Relaxed crystal structures

AgCu2SbS4 (I-42m), relaxed in r2SCAN:
{"group": "I-42m", "cell": {"a": 5.574, "c": 10.719}, "sites": [["Ag", "2a", 0, 0, 0], ["Cu", "4d", 0, 0.5, 0.25], ["Sb", "2b", 0, 0, 0.5], ["S", "8i", 0.2404, 0.2404, 0.3602]]}

NaCuSe2 (Pnnm), relaxed in r2SCAN:
{"group": "Pnnm", "cell": {"a": 6.736, "b": 7.544, "c": 3.543}, "sites": [["Na", "2a", 0, 0, 0], ["Cu", "2d", 0, 0.5, 0.5], ["Se", "4g", 0.1681, 0.3632, 0]]}

NaCuSe2 (P21/c), relaxed in r2SCAN:
{"group": "P2_1/c", "cell": {"a": 5.422, "b": 5.418, "c": 13.049, "beta": 101.47}, "sites": [["Na", "4e", 0.1759, 0.2981, 0.4377], ["Cu", "4e", 0.7468, 0.1368, 0.2501], ["Se", "4e", 0.96, 0.7983, 0.3491], ["Se", "4e", 0.6363, 0.4742, 0.3503]]}

Cu3AsSe2S2 (C2), relaxed in r2SCAN:
{"group": "C2", "cell": {"a": 11.999, "b": 5.402, "c": 5.415, "beta": 116.26}, "sites": [["Cu", "2a", 0, 0, 0], ["Cu", "4c", 0.2503, 0.4834, 0.2789], ["As", "2b", 0, 0.4677, 0.5], ["Se", "4c", 0.1303, 0.7306, 0.8794], ["S", "4c", 0.1248, 0.2307, 0.3737]]}

CuGaSeS (I212121), relaxed in r2SCAN:
{"group": "I2_12_12_1", "cell": {"a": 5.437, "b": 5.478, "c": 10.816}, "sites": [["Cu", "4c", 0, 0.25, 0.1103], ["Ga", "4c", 0, 0.25, 0.6216], ["Se", "4a", 0.7594, 0, 0.25], ["S", "4b", 0.25, 0.9954, 0]]}
